Relaxed crystal structures

Zr3Zn (I4/mmm), relaxed in r2SCAN:
{"group": "I4/mmm", "cell": {"a": 4.276, "c": 8.992}, "sites": [["Zr", "2a", 0, 0, 0], ["Zr", "4d", 0, 0.5, 0.25], ["Zn", "2b", 0, 0, 0.5]]}

Zr6ZnO (P-1), relaxed in r2SCAN:
{"group": "P-1", "cell": {"a": 5.079, "b": 5.748, "c": 5.923, "alpha": 81.08, "beta": 66.61, "gamma": 89.2}, "sites": [["Zr", "2i", 0.0962, 0.6279, 0.7537], ["Zr", "2i", 0.2637, 0.1718, 0.4845], ["Zr", "2i", 0.4304, 0.7156, 0.1502], ["Zn", "1a", 0, 0, 0], ["O", "1h", 0.5, 0.5, 0.5]]}
